Relaxed crystal structures

Zr3ON (R3c), no spin, relaxed in r2SCAN:
{"group": "R3c", "cell": {"a": 5.642, "c": 15.687}, "sites": [["Zr", "18b", 0.0041, 0.3302, 0], ["O", "6a", 0, 0, 0.0887], ["N", "6a", 0, 0, 0.413]]}

Sc3ZnO (Cmcm), relaxed in r2SCAN:
{"group": "Cmcm", "cell": {"a": 3.327, "b": 11.441, "c": 8.725}, "sites": [["Sc", "4c", 0, 0.0498, 0.25], ["Sc", "8f", 0, 0.3736, 0.0526], ["Zn", "4c", 0, 0.7444, 0.25], ["O", "4a", 0, 0, 0]]}
